Relaxed structures: P4132 Mo3Al2C(110) on Fm-3m Cu(110)

1 cell of Mo3Al2C(110) on 8 of Cu(110), with [001] along [001]; the film is strained by +4.3% and +4.3% in the plane and −2.9% along its normal. The learned potential PET-MAD placed the film on the substrate, for up to three pairs of terminations. DFT then relaxed up to 6 Å on each side of the interface, with the rest of the substrate held and the rest of the film rigid, and the same atoms of each slab alone.

The interface (24 Al, 12 C, 80 Cu and 36 Mo atoms), relaxed in r2SCAN+rVV10:
152
Lattice="0 7.1388 0 -10.0957 0 0 0 0 40.32" pbc="T T F"
Cu -8.83 1.783 7.319
Cu -6.306 1.783 7.319
Cu -3.782 1.783 7.319
Cu -1.258 1.783 7.319
Cu -8.83 5.352 7.319
Cu -6.306 5.352 7.319
Cu -3.782 5.352 7.319
Cu -1.258 5.352 7.319
Cu -10.092 3.568 8.454
Cu -7.568 3.568 8.454
Cu -5.044 3.568 8.454
Cu -2.52 3.568 8.454
Cu -10.092 7.137 8.454
Cu -7.568 7.137 8.454
Cu -5.044 7.137 8.454
Cu -2.52 7.137 8.454
Cu -8.829 1.785 9.751
Cu -6.305 1.785 9.751
Cu -3.781 1.785 9.751
Cu -1.257 1.785 9.751
Cu -8.829 5.354 9.751
Cu -6.305 5.354 9.751
Cu -3.781 5.354 9.751
Cu -1.257 5.354 9.751
Cu -10.094 0 10.986
Cu -7.57 0 10.986
Cu -5.046 0 10.986
Cu -2.523 0 10.986
Cu -10.094 3.569 10.986
Cu -7.57 3.569 10.986
Cu -5.046 3.569 10.986
Cu -2.523 3.569 10.986
Cu -8.834 1.785 12.225
Cu -6.31 1.785 12.225
Cu -3.786 1.785 12.225
Cu -1.262 1.785 12.225
Cu -8.834 5.354 12.225
Cu -6.31 5.354 12.225
Cu -3.786 5.354 12.225
Cu -1.262 5.354 12.225
Cu -5.054 3.571 13.423
Cu -10.078 0.005 13.504
Cu -7.601 0.01 13.534
Cu -10.077 3.571 13.51
Cu -7.571 3.556 13.518
Cu -2.518 3.572 13.482
Cu -5.056 7.133 13.466
Cu -2.501 7.133 13.477
Cu -6.335 1.754 14.741
Cu -3.767 1.759 14.703
Cu -1.234 1.8 14.738
Cu -3.766 5.377 14.713
Cu -8.797 5.324 14.816
Cu -1.242 5.335 14.786
Cu -6.33 5.379 14.783
Cu -8.837 1.817 14.941
Cu -5.043 3.57 15.805
Cu -2.435 0.004 16.012
Cu -2.498 3.582 16.003
Cu -10.036 7.038 15.997
Cu -5.065 7.117 15.962
Cu -10.063 3.636 16.104
Cu -7.517 3.582 16.105
Cu -7.622 0.005 16.172
Cu -3.745 1.699 17.131
Cu -0.938 1.722 17.121
Cu -3.778 5.467 17.149
Cu -6.25 1.718 17.171
Cu -8.817 5.274 17.416
Cu -6.305 5.411 17.376
Cu -1.224 5.404 17.429
Cu -8.705 2.253 17.887
Cu -4.88 3.605 18.091
Cu -2.297 3.106 18.386
Cu -9.845 0.097 18.472
Cu -4.838 0.117 18.637
Cu -2.279 0.529 18.776
Cu -7.422 6.964 18.906
Al -2.782 5.212 19.311
Cu -6.62 2.403 19.351
Cu -0.431 4.053 19.521
Al -8.142 4.19 19.539
Mo -4.088 2.524 20.137
Mo -5.476 5.088 20.09
Mo -8.854 1.468 20.637
Al -5.984 0.666 20.835
Al -1.463 2.038 20.821
Mo -0.683 6.47 20.76
Al -3.443 7.104 20.898
Al -7.87 6.064 21.339
C -4.775 3.84 21.626
Mo -2.638 4.453 21.821
Mo -6.897 3.291 21.9
Mo -9.693 3.988 22.091
C -8.645 2.048 22.557
Mo -4.169 2.033 22.606
C -0.973 5.622 22.614
Mo -5.282 5.67 22.6
Mo -9.732 0.162 23.061
Mo -6.885 0.879 23.377
Mo -2.611 6.807 23.428
Al -1.612 2.439 23.632
C -4.746 0.291 23.735
Al -7.787 5.217 23.791
Al -5.961 3.471 24.419
Al -3.417 4.232 24.418
Mo -9.012 2.628 24.556
Mo -0.417 5.105 24.616
Mo -3.87 1.522 25.272
Mo -5.56 6.204 25.288
Al -0.911 0.694 25.464
Al -8.491 7.034 25.465
Al -6.668 1.642 26.088
Al -2.737 6.093 26.081
C -9.752 3.852 26.161
Mo -1.787 3.299 26.502
Mo -7.626 4.427 26.502
Mo -4.713 3.855 26.855
Mo -9.242 2.066 27.283
C -3.447 2.077 27.277
C -5.945 5.644 27.295
Mo -0.166 5.657 27.281
Mo -4.696 0.301 27.715
Mo -1.78 0.861 28.075
Mo -7.607 6.868 28.066
C -9.746 0.288 28.423
Al -6.688 2.55 28.471
Al -2.719 5.184 28.466
Al -0.888 3.486 29.11
Al -8.523 4.241 29.115
Mo -3.939 2.62 29.301
Mo -5.439 5.111 29.316
Mo -8.955 1.514 29.99
Mo -0.454 6.206 29.99
Al -5.954 0.696 30.061
Al -3.449 7.033 30.064
Al -1.638 1.653 30.705
Al -7.762 6.078 30.703
C -4.705 3.853 30.945
Mo -6.837 3.276 31.178
Mo -2.583 4.45 31.168
Mo -9.762 3.86 31.625
Mo -4.164 2.087 31.96
Mo -5.251 5.633 31.963
C -8.427 2.136 32.058
C -0.985 5.59 32.057
Mo -9.752 0.308 32.237
Mo -6.849 0.784 32.426
Mo -2.557 6.948 32.426
C -4.707 0.286 32.734
Al -1.702 2.412 33.093
Al -7.727 5.33 33.096

The strained slab of P4132 Mo3Al2C(110) alone (24 Al, 12 C and 36 Mo atoms), relaxed in r2SCAN+rVV10:
72
Lattice="0 7.1388 0 -10.0957 0 0 0 0 26.88" pbc="T T F"
Al -0.904 3.695 6.843
Al -8.27 3.884 6.76
Mo -5.531 4.839 7.15
Mo -3.886 2.812 7.163
Al -6.043 0.811 7.673
Al -3.435 6.875 7.677
Mo -8.864 1.391 7.795
Mo -0.594 6.316 7.846
Al -1.622 1.623 8.29
Al -7.839 6.022 8.27
C -4.764 3.822 8.805
Mo -2.619 4.325 8.908
Mo -6.889 3.324 8.982
Mo -9.703 4.005 9.248
Mo -4.256 1.864 9.492
Mo -5.199 5.809 9.478
C -8.632 2.032 9.634
C -0.984 5.605 9.679
Mo -9.708 0.115 10.105
Mo -6.885 0.816 10.382
Mo -2.575 6.862 10.401
C -4.733 0.272 10.824
Al -1.676 2.486 10.798
Al -7.736 5.23 10.799
Al -5.963 3.43 11.432
Al -3.473 4.266 11.433
Mo -9.01 2.592 11.62
Mo -0.455 5.101 11.681
Mo -3.866 1.507 12.314
Mo -5.556 6.188 12.33
Al -0.907 0.679 12.505
Al -8.487 7.018 12.507
Al -6.664 1.627 13.13
Al -2.733 6.077 13.123
C -9.747 3.837 13.203
Mo -1.782 3.283 13.544
Mo -7.622 4.412 13.544
Mo -4.709 3.84 13.897
Mo -9.237 2.05 14.325
C -3.443 2.062 14.319
C -5.941 5.629 14.337
Mo -0.161 5.642 14.323
Mo -4.692 0.286 14.757
Mo -1.776 0.846 15.117
Mo -7.603 6.853 15.107
C -9.742 0.273 15.465
Al -6.684 2.535 15.513
Al -2.715 5.168 15.508
Al -0.884 3.471 16.152
Al -8.518 4.226 16.157
Mo -3.935 2.605 16.343
Mo -5.435 5.096 16.358
Mo -8.951 1.499 17.032
Mo -0.449 6.191 17.032
Al -5.949 0.681 17.102
Al -3.444 7.018 17.105
Al -1.634 1.638 17.747
Al -7.758 6.063 17.744
C -4.701 3.838 17.987
Mo -6.833 3.261 18.219
Mo -2.579 4.435 18.209
Mo -9.758 3.845 18.667
Mo -4.16 2.071 19.002
Mo -5.247 5.617 19.005
C -8.423 2.121 19.099
C -0.981 5.575 19.098
Mo -9.748 0.293 19.279
Mo -6.845 0.768 19.468
Mo -2.553 6.933 19.468
C -4.702 0.271 19.776
Al -1.698 2.397 20.135
Al -7.723 5.315 20.138

The interface (24 Al, 12 C, 80 Cu and 36 Mo atoms), relaxed in r2SCAN+rVV10:
152
Lattice="0 7.1388 0 -10.0957 0 0 0 0 40.32" pbc="T T F"
Cu -8.83 1.783 7.311
Cu -6.306 1.783 7.311
Cu -3.782 1.783 7.311
Cu -1.258 1.783 7.311
Cu -8.83 5.352 7.311
Cu -6.306 5.352 7.311
Cu -3.782 5.352 7.311
Cu -1.258 5.352 7.311
Cu -10.092 3.568 8.446
Cu -7.568 3.568 8.446
Cu -5.044 3.568 8.446
Cu -2.52 3.568 8.446
Cu -10.092 7.137 8.446
Cu -7.568 7.137 8.446
Cu -5.044 7.137 8.446
Cu -2.52 7.137 8.446
Cu -8.829 1.785 9.743
Cu -6.305 1.785 9.743
Cu -3.781 1.785 9.743
Cu -1.257 1.785 9.743
Cu -8.829 5.354 9.743
Cu -6.305 5.354 9.743
Cu -3.781 5.354 9.743
Cu -1.257 5.354 9.743
Cu -10.094 0 10.978
Cu -7.57 0 10.978
Cu -5.046 0 10.978
Cu -2.523 0 10.978
Cu -10.094 3.569 10.978
Cu -7.57 3.569 10.978
Cu -5.046 3.569 10.978
Cu -2.523 3.569 10.978
Cu -8.834 1.785 12.216
Cu -6.31 1.785 12.216
Cu -3.786 1.785 12.216
Cu -1.262 1.785 12.216
Cu -8.834 5.354 12.216
Cu -6.31 5.354 12.216
Cu -3.786 5.354 12.216
Cu -1.262 5.354 12.216
Cu -5.06 0.001 13.488
Cu -7.575 3.577 13.491
Cu -5.052 3.559 13.49
Cu -2.53 3.565 13.471
Cu 0.001 3.576 13.467
Cu -10.089 7.125 13.488
Cu -7.571 7.124 13.497
Cu -2.531 7.136 13.48
Cu -8.823 1.768 14.737
Cu -1.258 1.765 14.717
Cu -6.328 1.77 14.782
Cu -3.8 1.766 14.785
Cu -8.839 5.348 14.806
Cu -6.307 5.347 14.791
Cu -1.273 5.348 14.752
Cu -3.799 5.358 14.757
Cu -10.07 3.561 15.94
Cu -2.554 3.562 15.949
Cu -7.573 3.603 16.019
Cu -5.063 3.576 16.003
Cu -10.082 7.09 16.037
Cu -7.592 7.058 16.039
Cu -5.061 7.118 16.031
Cu -2.528 7.127 16.007
Cu -1.324 1.742 17.138
Cu -8.793 1.645 17.185
Cu -1.182 5.369 17.236
Cu -6.286 1.665 17.285
Cu -3.835 1.727 17.346
Cu -3.769 5.474 17.272
Cu -6.376 5.508 17.435
Cu -8.876 5.584 17.816
Cu -10.079 3.308 18.307
Cu -2.582 3.737 18.34
Cu -7.585 3.408 18.395
Cu -5.078 3.729 18.4
Cu -4.902 7.005 18.846
Cu -7.64 0.279 18.97
Cu -0.049 0.658 18.986
Cu -2.325 1.582 19.318
Al -2.103 6.32 19.378
C -8.966 4.396 19.583
Al -5.992 1.987 19.742
Mo -6.755 5.058 20.222
Mo -1.073 3.904 20.414
Mo -3.916 4.66 20.524
Mo -9.375 6.026 20.816
C -5.231 6.392 20.774
C -2.686 2.643 20.908
Mo -8.488 2.822 20.868
Mo -3.852 0.741 21.28
Mo -6.955 0.261 21.699
Mo -0.875 1.514 21.719
C -8.965 0.892 21.83
Al -5.899 3.12 22.039
Al -1.872 5.921 22.006
Al -7.69 4.856 22.731
Mo -3.159 3.261 22.849
Al -0.097 4.107 22.773
Mo -4.753 5.697 22.854
Mo -8.196 2.16 23.528
Mo -9.679 6.79 23.523
Al -2.649 0.519 23.723
Al -5.144 1.3 23.688
Al -0.834 2.239 24.36
C -3.887 4.513 24.436
Al -6.969 6.719 24.358
Mo -6.006 3.887 24.764
Mo -1.762 5.037 24.813
Mo -8.955 4.478 25.115
C -7.689 2.7 25.537
Mo -3.388 2.688 25.543
Mo -4.407 6.28 25.541
C -0.091 6.266 25.555
Mo -8.938 0.924 25.975
Mo -1.753 0.352 26.326
Mo -6.022 1.484 26.335
C -3.894 0.904 26.681
Al -0.817 3.145 26.745
Al -6.983 5.832 26.74
Al -5.16 4.091 27.36
Al -2.643 4.885 27.365
Mo -8.097 3.254 27.546
Mo -9.773 5.723 27.561
Mo -3.083 2.166 28.186
Mo -4.688 6.821 28.248
Al -7.685 0.534 28.401
Al -0.114 1.31 28.441
Al -5.899 2.32 29.077
C -8.904 4.493 29.107
Al -1.909 6.661 29.096
Mo -0.927 3.889 29.436
Mo -6.794 5.056 29.447
Mo -3.942 4.317 29.773
C -2.551 2.662 30.183
C -4.997 6.246 30.22
Mo -8.418 2.758 30.313
Mo -9.431 6.214 30.291
Mo -3.965 1.089 30.583
Mo -6.768 0.345 30.863
Mo -0.919 1.414 31.08
C -8.837 0.904 31.279
Al -5.764 3.102 31.615
Al -1.902 5.829 31.61
Mo -2.869 3.373 32.034
Mo -4.7 5.638 32.061
Al -0.073 3.975 32.219
Al -7.591 5.012 32.198
Mo -8.102 2.16 32.701
Mo -9.663 6.833 32.676
Al -2.858 0.701 32.989
Al -5.544 0.912 33.127

The strained slab of P4132 Mo3Al2C(110) alone (24 Al, 12 C and 36 Mo atoms), relaxed in r2SCAN+rVV10:
72
Lattice="0 7.1388 0 -10.0957 0 0 0 0 26.88" pbc="T T F"
Al -5.987 2.138 6.774
Al -1.982 6.287 6.778
C -9.026 4.207 7.114
Mo -1.095 3.745 7.395
Mo -6.858 4.671 7.396
Mo -3.985 4.167 7.609
C -2.644 2.348 7.765
C -5.299 6.054 7.778
Mo -8.483 2.424 7.88
Mo -9.576 5.987 7.888
Mo -3.992 0.674 8.192
Mo -6.931 0.031 8.67
Mo -1.01 1.251 8.67
C -9.022 0.63 8.922
Al -5.989 2.849 9.156
Al -1.974 5.553 9.156
Mo -3.123 3.021 9.83
Al -0.192 3.789 9.764
Al -7.767 4.62 9.766
Mo -4.824 5.388 9.824
Mo -8.335 1.911 10.516
Mo -9.738 6.503 10.533
Al -2.752 0.272 10.694
Al -5.199 1.006 10.7
Al -0.915 1.943 11.37
C -3.976 4.202 11.413
Al -7.033 6.468 11.369
Mo -6.11 3.636 11.815
Mo -1.841 4.769 11.816
Mo -9.031 4.193 12.123
C -7.766 2.414 12.544
Mo -4.484 5.995 12.549
Mo -3.464 2.403 12.551
C -0.168 5.981 12.563
Mo -9.014 0.639 12.982
Mo -1.829 0.067 13.333
Mo -6.098 1.199 13.343
C -3.97 0.619 13.688
Al -7.06 5.547 13.747
Al -0.893 2.859 13.752
Al -5.237 3.806 14.368
Al -2.72 4.599 14.372
Mo -8.173 2.969 14.553
Mo -9.849 5.438 14.569
Mo -3.159 1.881 15.193
Mo -4.765 6.536 15.255
Al -7.762 0.249 15.408
Al -0.191 1.025 15.449
Al -5.976 2.035 16.084
C -8.98 4.208 16.114
Al -1.985 6.376 16.103
Mo -1.004 3.604 16.443
Mo -6.871 4.771 16.454
Mo -4.019 4.032 16.78
C -2.627 2.377 17.19
C -5.073 5.961 17.228
Mo -8.494 2.473 17.32
Mo -9.508 5.929 17.299
Mo -4.042 0.803 17.59
Mo -6.845 0.06 17.87
Mo -0.995 1.129 18.087
C -8.913 0.618 18.286
Al -5.84 2.816 18.622
Al -1.979 5.544 18.617
Mo -2.945 3.088 19.041
Mo -4.776 5.353 19.068
Al -0.149 3.69 19.226
Al -7.668 4.727 19.206
Mo -8.178 1.875 19.708
Mo -9.739 6.548 19.683
Al -2.935 0.416 19.996
Al -5.62 0.626 20.134

The interface (24 Al, 12 C, 80 Cu and 36 Mo atoms), relaxed in r2SCAN+rVV10:
152
Lattice="0 7.1388 0 -10.0957 0 0 0 0 40.32" pbc="T T F"
Cu -8.83 1.783 7.341
Cu -6.306 1.783 7.341
Cu -3.782 1.783 7.341
Cu -1.258 1.783 7.341
Cu -8.83 5.352 7.341
Cu -6.306 5.352 7.341
Cu -3.782 5.352 7.341
Cu -1.258 5.352 7.341
Cu -10.092 3.568 8.476
Cu -7.568 3.568 8.476
Cu -5.044 3.568 8.476
Cu -2.52 3.568 8.476
Cu -10.092 7.137 8.476
Cu -7.568 7.137 8.476
Cu -5.044 7.137 8.476
Cu -2.52 7.137 8.476
Cu -8.829 1.785 9.773
Cu -6.305 1.785 9.773
Cu -3.781 1.785 9.773
Cu -1.257 1.785 9.773
Cu -8.829 5.354 9.773
Cu -6.305 5.354 9.773
Cu -3.781 5.354 9.773
Cu -1.257 5.354 9.773
Cu -10.094 0 11.008
Cu -7.57 0 11.008
Cu -5.046 0 11.008
Cu -2.523 0 11.008
Cu -10.094 3.569 11.008
Cu -7.57 3.569 11.008
Cu -5.046 3.569 11.008
Cu -2.523 3.569 11.008
Cu -8.834 1.785 12.246
Cu -6.31 1.785 12.246
Cu -3.786 1.785 12.246
Cu -1.262 1.785 12.246
Cu -8.834 5.354 12.246
Cu -6.31 5.354 12.246
Cu -3.786 5.354 12.246
Cu -1.262 5.354 12.246
Cu -7.572 0.002 13.509
Cu -5.035 0.006 13.52
Cu -2.525 0.001 13.54
Cu -7.571 3.568 13.474
Cu -5.04 3.57 13.504
Cu -2.525 3.57 13.516
Cu -0.009 3.568 13.502
Cu -0.015 7.135 13.517
Cu -8.844 1.773 14.76
Cu -6.311 1.765 14.782
Cu -3.782 1.774 14.806
Cu -1.263 1.767 14.83
Cu -8.833 5.372 14.771
Cu -6.301 5.366 14.761
Cu -3.791 5.376 14.833
Cu -1.268 5.364 14.801
Cu -7.573 3.565 15.901
Cu -7.57 0.001 16.024
Cu -5.041 3.553 15.982
Cu -2.529 3.569 15.992
Cu -0.012 3.579 15.983
Cu -5.048 0.001 16.065
Cu -2.523 0.004 16.111
Cu -0.002 0.01 16.051
Cu -8.826 1.713 17.281
Cu -6.31 5.414 17.273
Cu -8.823 5.47 17.31
Cu -3.773 1.621 17.413
Cu -6.332 1.66 17.363
Cu -1.25 1.704 17.43
Cu -3.791 5.437 17.424
Cu -1.268 5.513 17.385
Cu -7.581 3.585 18.219
Cu -5.076 3.468 18.322
Cu -2.503 3.584 18.306
Cu -10.046 3.671 18.33
Cu -10.037 0.061 18.735
Cu -5.114 7.038 18.752
Cu -7.578 7.097 18.772
Cu -2.517 0.018 19.085
Mo -8.616 2.252 20.041
Al -1.184 2.835 20.13
Mo -6.468 4.791 20.068
Al -3.822 4.096 20.194
Al -5.718 1.957 20.286
Al -9.357 5.084 20.303
C -2.486 7.066 21.089
Mo -0.455 0.423 21.261
Mo -4.518 6.613 21.25
Mo -7.524 7.099 21.427
Mo -1.956 5.134 21.742
Mo -3.002 1.859 21.791
C -8.806 1.699 21.952
C -6.265 5.34 21.972
Mo -7.533 3.513 22.267
Mo -0.347 2.887 22.707
Mo -4.615 4.165 22.738
Al -5.532 1.392 22.944
Al -9.551 5.649 22.948
C -2.487 3.513 23.039
Al -1.22 0.326 23.744
Al -3.77 6.717 23.739
Mo -8.258 1.184 23.891
Mo -6.825 5.841 23.899
Mo -1.723 4.775 24.543
Mo -3.298 2.275 24.561
Al -6.277 3.109 24.738
Al -8.797 3.93 24.735
Al -0.528 2.183 25.366
Al -4.46 4.871 25.373
C -7.543 7.081 25.446
Mo -5.418 0.517 25.787
Mo -9.674 6.528 25.787
Mo -2.505 7.084 26.14
Mo -8.053 1.747 26.566
C -3.737 1.734 26.58
Mo -7.033 5.295 26.568
C -1.239 5.306 26.562
Mo -2.487 3.53 26.999
Mo -5.398 2.958 27.35
Mo -9.668 4.09 27.36
C -7.54 3.51 27.705
Al -0.533 1.3 27.764
Al -4.462 5.751 27.77
Al -6.283 0.372 28.341
Al -8.807 6.68 28.339
Mo -3.278 1.203 28.606
Mo -1.689 5.844 28.593
Mo -8.356 2.302 29.26
Mo -6.757 4.747 29.252
Al -1.229 3.132 29.389
Al -3.758 3.914 29.389
Al -5.519 2.117 30.089
Al -9.562 4.933 30.09
C -2.495 7.084 30.154
Mo -0.367 0.566 30.416
Mo -4.63 6.48 30.418
Mo -7.547 7.086 30.708
C -8.763 1.729 31.236
C -6.319 5.315 31.229
Mo -2.983 1.572 31.477
Mo -2.012 5.475 31.478
Mo -7.546 3.529 31.672
Mo -0.426 2.968 31.817
Mo -4.566 4.084 31.82
C -2.498 3.52 31.921
Al -5.682 1.528 32.645
Al -9.41 5.519 32.647
Mo -8.491 0.89 33
Mo -6.607 6.157 32.994
Al -1.084 0.403 33.085
Al -3.911 6.645 33.086

The strained slab of P4132 Mo3Al2C(110) alone (24 Al, 12 C and 36 Mo atoms), relaxed in r2SCAN+rVV10:
72
Lattice="0 7.1388 0 -10.0957 0 0 0 0 26.88" pbc="T T F"
Al -3.923 4.01 6.939
Mo -8.44 2.634 7.048
Al -1.042 3.076 6.96
Mo -6.573 4.526 7.004
Al -5.671 1.959 7.309
Al -9.396 5.172 7.29
C -2.518 7.101 8
Mo -0.459 0.482 8.201
Mo -4.571 6.557 8.204
Mo -7.525 0.018 8.339
Mo -2.989 1.89 8.529
Mo -2 5.187 8.531
C -8.851 1.741 8.779
C -6.345 5.293 8.774
Mo -7.544 3.457 9.295
Mo -0.385 2.939 9.61
Mo -4.617 4.134 9.594
Al -5.496 1.379 9.878
C -2.509 3.532 9.853
Al -9.593 5.69 9.885
Al -1.246 0.359 10.613
Al -3.761 6.708 10.606
Mo -8.315 1.155 10.737
Mo -6.792 5.885 10.727
Mo -3.268 2.283 11.426
Mo -1.75 4.789 11.412
Al -6.261 3.108 11.647
Al -8.815 3.956 11.643
Al -0.53 2.192 12.236
Al -4.462 4.879 12.242
C -7.545 7.09 12.315
Mo -5.42 0.526 12.656
Mo -9.676 6.536 12.657
Mo -2.507 7.093 13.01
C -3.739 1.743 13.45
Mo -8.055 1.756 13.436
Mo -7.035 5.303 13.438
C -1.241 5.315 13.431
Mo -2.489 3.539 13.869
Mo -5.4 2.967 14.22
Mo -9.669 4.099 14.23
Al -0.535 1.308 14.634
C -7.542 3.519 14.575
Al -4.464 5.76 14.639
Al -6.285 0.38 15.211
Al -8.809 6.689 15.209
Mo -3.28 1.211 15.476
Mo -1.691 5.853 15.462
Mo -8.358 2.311 16.13
Mo -6.759 4.755 16.122
Al -1.231 3.141 16.259
Al -3.76 3.923 16.259
Al -5.521 2.126 16.959
Al -9.564 4.942 16.96
C -2.497 7.093 17.023
Mo -0.369 0.575 17.286
Mo -4.632 6.489 17.288
Mo -7.549 7.095 17.577
C -8.765 1.738 18.106
C -6.321 5.324 18.099
Mo -2.985 1.581 18.346
Mo -2.014 5.484 18.347
Mo -7.548 3.538 18.542
Mo -0.427 2.976 18.687
Mo -4.568 4.093 18.69
C -2.5 3.529 18.791
Al -5.684 1.536 19.514
Al -9.412 5.528 19.517
Mo -8.493 0.899 19.869
Mo -6.609 6.166 19.863
Al -1.086 0.412 19.955
Al -3.913 6.654 19.955
